Relaxed crystal structures

Lu2Co3Rh3B4 (P2/m), relaxed in r2SCAN:
{"group": "P2/m", "cell": {"a": 5.26, "b": 3.008, "c": 8.845, "beta": 90.77}, "sites": [["Lu", "2m", 0.2473, 0, 0.7545], ["Co", "1b", 0, 0.5, 0], ["Co", "2n", 0.2397, 0.5, 0.2453], ["Rh", "1e", 0.5, 0.5, 0], ["Rh", "1f", 0, 0.5, 0.5], ["Rh", "1h", 0.5, 0.5, 0.5], ["B", "2m", 0.2291, 0, 0.0864], ["B", "2m", 0.2481, 0, 0.3995]]}

LuCo4B (P6/mmm), relaxed in PBE:
{"group": "P6/mmm", "cell": {"a": 4.96, "c": 6.801}, "sites": [["Lu", "1a", 0, 0, 0], ["Lu", "1b", 0, 0, 0.5], ["Co", "2c", "1/3", "2/3", 0], ["Co", "6i", 0.5, 0, 0.2878], ["B", "2d", "1/3", "2/3", 0.5]]}

Co3Rh (Pm-3m), relaxed in r2SCAN:
{"group": "Pm-3m", "cell": {"a": 3.623}, "sites": [["Rh", "1a", 0, 0, 0], ["Co", "3c", 0, 0.5, 0.5]]}

Co4Rh (I4/m), relaxed in r2SCAN:
{"group": "I4/m", "cell": {"a": 5.705, "c": 3.578}, "sites": [["Rh", "2a", 0, 0, 0], ["Co", "8h", 0.1954, 0.4019, 0]]}

Co6Rh (R-3), relaxed in r2SCAN:
{"group": "R-3", "cell": {"a": 6.686, "c": 6.205}, "sites": [["Rh", "3a", 0, 0, 0], ["Co", "18f", 0.4305, 0.1421, -0.0041]]}
